Relaxed surfaces of Fe2Ge (P-62m)

Miller indices refer to the conventional cell with roughly a = 6.6 Å, c = 3.0 Å. A slab's termination, or an adsorbate's site, needn't be the most stable one. Unless it was free, the lattice is the bulk crystal's, which may come from another functional.

A (10-11) slab (24 Fe and 12 Ge atoms, net moment 54.1 μB), relaxed in RPBE with the first 14 atoms held:
36
Lattice="6.6794 0 0 3.3397 6.52 0 0 0 24.5051" pbc="T T F"
Fe 9.084 5.777 10.486
Ge 6.679 5.503 10.628
Fe 4.116 1.388 11.073
Ge 6.679 1.388 11.073
Ge 3.34 3.792 11.518
Fe 5.744 3.519 11.66
Fe 4.621 5.938 12.097
Fe 1.87 2.082 12.408
Fe 7.961 4.745 12.718
Fe 5.744 0.645 13.155
Ge 3.34 0.371 13.297
Fe 4.116 2.776 13.742
Ge 6.679 2.776 13.742
Ge 3.34 5.18 14.187
Fe 5.526 6.397 7.52
Ge 6.598 4.247 7.739
Fe 1.148 2.198 7.793
Ge 6.549 0.152 7.944
Fe 2.343 4.464 8.154
Ge 3.457 2.288 8.357
Fe 7.615 6.489 8.643
Fe 5.74 2.214 9.056
Fe 4.56 4.583 9.369
Fe 1.87 0.747 9.752
Fe 7.949 3.376 10.103
Fe 5.791 4.876 14.425
Fe 1.295 0.814 14.677
Fe 1.865 3.432 15.122
Fe 7.945 6.103 15.402
Fe 5.794 2.039 15.802
Fe 4.229 4.147 16.232
Ge 3.491 1.767 16.302
Fe 5.659 6.216 16.609
Ge 6.767 4.146 16.795
Ge 9.941 6.437 16.94
Fe 1.208 2.014 17.022

A (10-11) slab (24 Fe and 12 Ge atoms, net moment 54.1 μB), relaxed in RPBE with the first 18 atoms held:
36
Lattice="6.6794 0 0 3.3397 6.52 0 0 0 24.5051" pbc="T T F"
Fe 5.526 6.397 6.27
Fe 1.148 2.198 6.543
Ge 6.598 4.247 6.489
Ge 6.549 0.152 6.694
Fe 2.343 4.464 6.904
Ge 3.457 2.288 7.107
Fe 7.615 6.489 7.393
Fe 5.74 2.214 7.806
Fe 4.56 4.583 8.119
Fe 1.87 0.747 8.502
Fe 7.949 3.376 8.853
Fe 9.084 5.777 9.236
Ge 6.679 5.503 9.378
Fe 4.116 1.388 9.823
Ge 6.679 1.388 9.823
Ge 3.34 3.792 10.268
Fe 5.744 3.519 10.41
Fe 4.621 5.938 10.847
Fe 1.91 2.047 11.131
Fe 7.988 4.764 11.465
Fe 5.748 0.641 11.909
Ge 3.34 0.333 12.099
Ge 6.727 2.801 12.45
Fe 4.143 2.671 12.534
Ge 3.346 5.153 12.918
Fe 5.787 4.853 13.198
Fe 1.252 0.806 13.423
Fe 1.888 3.41 13.874
Fe 8.007 6.109 14.174
Fe 5.837 2.068 14.53
Fe 4.235 4.16 14.985
Ge 3.538 1.769 15.078
Fe 5.687 6.227 15.328
Ge 6.799 4.16 15.544
Ge 9.976 6.462 15.704
Fe 1.251 2.03 15.781

A (10-11) slab with H added as an adsorbate (24 Fe, 12 Ge and 1 H atoms, net moment 54.3 μB), relaxed in RPBE with the first 18 atoms held:
37
Lattice="6.6794 0 0 3.3397 6.52 0 0 0 24.5051" pbc="T T F"
Fe 1.208 2.014 6.233
Ge 9.941 6.437 6.315
Ge 6.767 4.146 6.46
Fe 5.659 6.216 6.646
Ge 3.491 1.767 6.953
Fe 4.229 4.147 7.023
Fe 5.794 2.039 7.453
Fe 7.945 6.103 7.853
Fe 1.865 3.432 8.133
Fe 1.295 0.814 8.578
Fe 5.791 4.876 8.83
Ge 3.34 5.18 9.068
Fe 4.116 2.776 9.513
Ge 6.679 2.776 9.513
Ge 3.34 0.371 9.958
Fe 5.744 0.645 10.1
Fe 7.961 4.745 10.537
Fe 1.87 2.082 10.847
Fe 4.572 5.933 11.177
Fe 5.697 3.561 11.551
Ge 3.325 3.78 11.823
Fe 4.077 1.426 12.21
Ge 6.63 1.43 12.151
Ge 6.651 5.508 12.56
Fe 9.142 5.825 12.816
Fe 7.9 3.364 13.183
Fe 1.795 0.731 13.495
Fe 4.631 4.658 13.954
Fe 5.769 2.223 14.22
Fe 7.515 6.408 14.601
Ge 3.438 2.277 14.757
Fe 2.325 4.418 15.078
Ge 6.545 0.112 15.206
Fe 1.185 2.122 15.639
Ge 6.597 4.219 15.551
Fe 5.506 6.46 15.962
H 1.744 1.243 17.005

A (10-11) slab with H added as an adsorbate (24 Fe, 12 Ge and 1 H atoms, net moment 54.1 μB), relaxed in RPBE with the first 18 atoms held:
37
Lattice="6.6794 0 0 3.3397 6.52 0 0 0 24.5051" pbc="T T F"
Fe 5.526 6.397 6.27
Fe 1.148 2.198 6.543
Ge 6.598 4.247 6.489
Ge 6.549 0.152 6.694
Fe 2.343 4.464 6.904
Ge 3.457 2.288 7.107
Fe 7.615 6.489 7.393
Fe 5.74 2.214 7.806
Fe 4.56 4.583 8.119
Fe 1.87 0.747 8.502
Fe 7.949 3.376 8.853
Fe 9.084 5.777 9.236
Ge 6.679 5.503 9.378
Fe 4.116 1.388 9.823
Ge 6.679 1.388 9.823
Ge 3.34 3.792 10.268
Fe 5.744 3.519 10.41
Fe 4.621 5.938 10.847
Fe 1.89 2.074 11.137
Fe 7.96 4.748 11.468
Fe 5.746 0.658 11.915
Ge 3.344 0.355 12.03
Fe 4.14 2.739 12.497
Ge 6.719 2.785 12.479
Ge 3.295 5.191 12.92
Fe 5.772 4.864 13.181
Fe 1.336 0.794 13.471
Fe 1.83 3.47 13.921
Fe 7.825 6.134 14.134
Fe 5.815 2.083 14.555
Ge 3.466 1.828 14.897
Fe 4.231 4.206 14.956
Ge 6.727 4.191 15.549
Fe 5.617 6.324 15.583
Ge 9.844 6.438 15.601
Fe 1.229 1.996 15.909
H 2.019 0.858 16.925

A (10-11) slab (24 Fe and 12 Ge atoms, net moment 54.6 μB), relaxed in RPBE with the first 18 atoms held:
36
Lattice="6.6794 0 0 3.3397 6.52 0 0 0 24.5051" pbc="T T F"
Fe 1.208 2.014 6.233
Ge 9.941 6.437 6.315
Ge 6.767 4.146 6.46
Fe 5.659 6.216 6.646
Ge 3.491 1.767 6.953
Fe 4.229 4.147 7.023
Fe 5.794 2.039 7.453
Fe 7.945 6.103 7.853
Fe 1.865 3.432 8.133
Fe 1.295 0.814 8.578
Fe 5.791 4.876 8.83
Ge 3.34 5.18 9.068
Fe 4.116 2.776 9.513
Ge 6.679 2.776 9.513
Ge 3.34 0.371 9.958
Fe 5.744 0.645 10.1
Fe 7.961 4.745 10.537
Fe 1.87 2.082 10.847
Fe 4.559 5.926 11.168
Fe 5.691 3.579 11.541
Ge 3.302 3.784 11.828
Ge 6.639 1.445 12.143
Fe 4.086 1.458 12.217
Ge 6.648 5.545 12.559
Fe 9.174 5.849 12.849
Fe 7.855 3.421 13.176
Fe 1.78 0.73 13.523
Fe 4.589 4.612 13.912
Fe 5.739 2.179 14.198
Fe 7.58 6.432 14.595
Ge 3.443 2.247 14.886
Fe 2.356 4.441 15.098
Ge 6.496 0.156 15.394
Fe 1.146 2.178 15.487
Ge 6.601 4.225 15.526
Fe 5.495 6.367 15.748
